Relaxed structures: Ir2CuO6

In Ir2CuO6, one O atom in 24 (site 1 of 2) was replaced by F or S. All runs used one cell of 36 atoms, in which the atoms and the lattice relaxed.

Ir2CuO6 (P42/mnm), relaxed in HSE06:
{"group": "P4_2/mnm", "cell": {"a": 4.413, "c": 9.414}, "sites": [["Cu", "2a", 0, 0, 0], ["Ir", "4e", 0, 0, 0.3309], ["O", "4f", 0.1953, 0.8047, 0.5], ["O", "8j", 0.1976, 0.8024, 0.1726]]}

F substituting for O (site 1 of 2) in Ir2CuO6 (P42/mnm), 1 in 24, relaxed in r2SCAN:
{"group": "Imm2", "cell": {"a": 6.305, "b": 18.717, "c": 6.35}, "sites": [["Cu", "2a", 0, 0, 0.0227], ["Cu", "2b", 0, 0.5, 0.0003], ["Cu", "4d", 0, 0.2515, 0.5], ["F", "2a", 0, 0, 0.6996], ["Ir", "4d", 0, 0.0869, 0.4934], ["Ir", "4d", 0, 0.1658, 0.9944], ["Ir", "4d", 0, 0.3337, 0.002], ["Ir", "4d", 0, 0.4166, 0.5017], ["O", "2a", 0, 0, 0.3177], ["O", "2b", 0, 0.5, 0.3102], ["O", "2b", 0, 0.5, 0.6931], ["O", "4d", 0, 0.1649, 0.2967], ["O", "4d", 0, 0.1673, 0.6913], ["O", "4d", 0, 0.3347, 0.3044], ["O", "4d", 0, 0.337, 0.7014], ["O", "8e", 0.1921, 0.2497, 0.9987], ["O", "8e", 0.1967, 0.0841, 0.9922], ["O", "8e", 0.1979, 0.4144, 0.0055]]}

F substituting for O (site 1 of 2) in Ir2CuO6 (P42/mnm), 1 in 24, relaxed in PBEsol:
{"group": "Imm2", "cell": {"a": 6.294, "b": 18.691, "c": 6.339}, "sites": [["Cu", "2a", 0, 0, 0.9752], ["Cu", "2b", 0, 0.5, 0.0003], ["Cu", "4d", 0, 0.2515, 0.4998], ["F", "2a", 0, 0, 0.3007], ["Ir", "4d", 0, 0.0868, 0.5058], ["Ir", "4d", 0, 0.1658, 0.0048], ["Ir", "4d", 0, 0.3338, 0.9986], ["Ir", "4d", 0, 0.4165, 0.4991], ["O", "2a", 0, 0, 0.6804], ["O", "2b", 0, 0.5, 0.3087], ["O", "2b", 0, 0.5, 0.6894], ["O", "4d", 0, 0.1651, 0.7021], ["O", "4d", 0, 0.1671, 0.308], ["O", "4d", 0, 0.3349, 0.6962], ["O", "4d", 0, 0.3367, 0.3], ["O", "8e", 0.1909, 0.2497, 0.0014], ["O", "8e", 0.1962, 0.0841, 0.0069], ["O", "8e", 0.1977, 0.4144, 0.9958]]}

F substituting for O (site 1 of 2) in Ir2CuO6 (P42/mnm), 1 in 24, relaxed in HSE06 (doubtful: the cells may differ in a second way, such as a distortion that only some of them made, so their differences needn't come from the stated change):
{"group": "Imm2", "cell": {"a": 6.227, "b": 18.825, "c": 6.305}, "sites": [["Cu", "2a", 0, 0, 0.9776], ["Cu", "2b", 0, 0.5, 0.9907], ["Cu", "4d", 0, 0.2513, 0.5016], ["F", "2a", 0, 0, 0.3034], ["Ir", "4d", 0, 0.0877, 0.5126], ["Ir", "4d", 0, 0.1656, 0.014], ["Ir", "4d", 0, 0.3338, 0.9901], ["Ir", "4d", 0, 0.4155, 0.4905], ["O", "2a", 0, 0, 0.6874], ["O", "2b", 0, 0.5, 0.2975], ["O", "2b", 0, 0.5, 0.6878], ["O", "4d", 0, 0.1614, 0.7142], ["O", "4d", 0, 0.1698, 0.3194], ["O", "4d", 0, 0.3322, 0.6844], ["O", "4d", 0, 0.3405, 0.2886], ["O", "8e", 0.1954, 0.2497, 0.0011], ["O", "8e", 0.1985, 0.0852, 0.0164], ["O", "8e", 0.1998, 0.4132, 0.9886]]}

S substituting for O (site 1 of 2) in Ir2CuO6 (P42/mnm), 1 in 24, relaxed in r2SCAN:
36
Lattice="-4.524 4.4193 0 -4.5691 -4.4633 0 4.5466 0.022 9.4306" pbc="T T T"
O -1.561 -1.403 0.009
O -6.019 -1.334 0.009
Cu -0.288 -0.125 0.009
Cu -4.534 0.008 0.009
S -7.672 1.016 0.009
O -3.074 1.33 0.009
O -3.698 -0.913 1.649
Ir -2.27 2.23 1.6
Ir -2.315 -2.246 1.669
O -5.351 0.94 1.664
O -0.875 0.908 1.651
O -3.705 3.487 1.659
O -5.955 -1.291 3.099
O -3.107 1.295 3.136
O -3.153 -3.152 3.168
O -1.424 -1.257 3.189
Ir -4.529 0.005 3.155
Ir -0.006 0.006 3.17
O -3.717 -0.899 4.725
O 0.83 -0.877 4.723
O -5.356 0.897 4.719
O -0.809 0.919 4.729
Cu -2.244 2.237 4.696
Cu -2.267 -2.205 4.752
O -1.408 -1.269 6.349
Ir -4.553 -0.016 6.278
Ir 0.017 0.027 6.293
O -3.13 1.29 6.28
O 1.439 1.317 6.312
O -1.402 3.184 6.259
O -0.898 -3.533 7.797
Ir -2.292 -2.211 7.848
O -3.728 -0.954 7.789
O 0.848 -0.891 7.799
O -0.804 0.962 7.784
Ir -2.292 2.195 7.779

S substituting for O (site 1 of 2) in Ir2CuO6 (P42/mnm), 1 in 24, relaxed in PBEsol:
36
Lattice="-4.5229 4.4021 0 -4.5662 -4.4441 0 4.5446 0.021 9.4114" pbc="T T T"
O -1.572 -1.4 0.009
O -6.034 -1.318 0.009
Cu -0.301 -0.116 0.009
Cu -4.533 0.007 0.009
S -7.646 0.975 0.009
O -3.065 1.327 0.009
O -3.708 -0.92 1.639
O -0.864 0.916 1.647
Ir -2.27 2.223 1.597
Ir -2.313 -2.238 1.663
O -5.346 0.936 1.656
O -3.702 3.482 1.654
O -5.959 -1.286 3.097
Ir -4.529 0.002 3.146
O -3.101 1.283 3.124
O -3.143 -3.136 3.166
O -1.426 -1.245 3.176
Ir -0.004 0.01 3.163
Cu -2.266 -2.195 4.741
O -3.724 -0.894 4.715
O 0.82 -0.873 4.714
O -5.344 0.896 4.707
O -0.799 0.916 4.722
Cu -2.244 2.229 4.688
O -1.414 -1.265 6.332
Ir -4.549 -0.011 6.266
Ir 0.016 0.023 6.283
O -3.122 1.287 6.263
O 1.443 1.304 6.304
O -1.405 3.178 6.253
O -0.885 -3.507 7.782
Ir -2.292 -2.2 7.832
O -3.724 -0.941 7.775
O 0.837 -0.899 7.79
O -0.801 0.957 7.773
Ir -2.291 2.185 7.766

S substituting for O (site 1 of 2) in Ir2CuO6 (P42/mnm), 1 in 24, relaxed in HSE06 (doubtful: the cells may differ in a second way, such as a distortion that only some of them made, so their differences needn't come from the stated change):
36
Lattice="-4.4601 4.3621 0 -4.5348 -4.4366 0 4.4975 0.0372 9.4755" pbc="T T T"
O -1.568 -1.436 0.009
O -5.912 -1.308 0.009
Cu -0.341 -0.128 0.009
Cu -4.47 0.053 0.009
S -7.605 0.947 0.009
O -3.027 1.304 0.009
Ir -2.198 2.237 1.623
Ir -2.338 -2.266 1.694
O -3.623 -0.893 1.662
O -5.272 0.943 1.707
O -0.898 0.862 1.652
O -3.678 3.407 1.682
O -5.856 -1.224 3.041
O -3.16 -3.215 3.114
O -1.467 -1.31 3.248
Ir -4.438 0.027 3.166
Ir -0.038 -0.035 3.177
O -3.025 1.344 3.198
O -3.66 -0.914 4.715
O -0.818 0.917 4.717
Cu -2.205 2.213 4.722
Cu -2.242 -2.187 4.771
O 0.838 -0.877 4.778
O -5.315 0.879 4.776
O -1.43 3.089 6.245
Ir -4.535 -0.072 6.317
Ir 0.059 0.064 6.327
O 1.472 1.381 6.295
O -3.122 1.184 6.379
O -1.359 -1.187 6.452
O -0.935 -3.537 7.841
O -3.715 -0.992 7.811
O 0.874 -0.855 7.831
O -0.775 0.981 7.786
Ir -2.301 2.134 7.799
Ir -2.235 -2.162 7.87
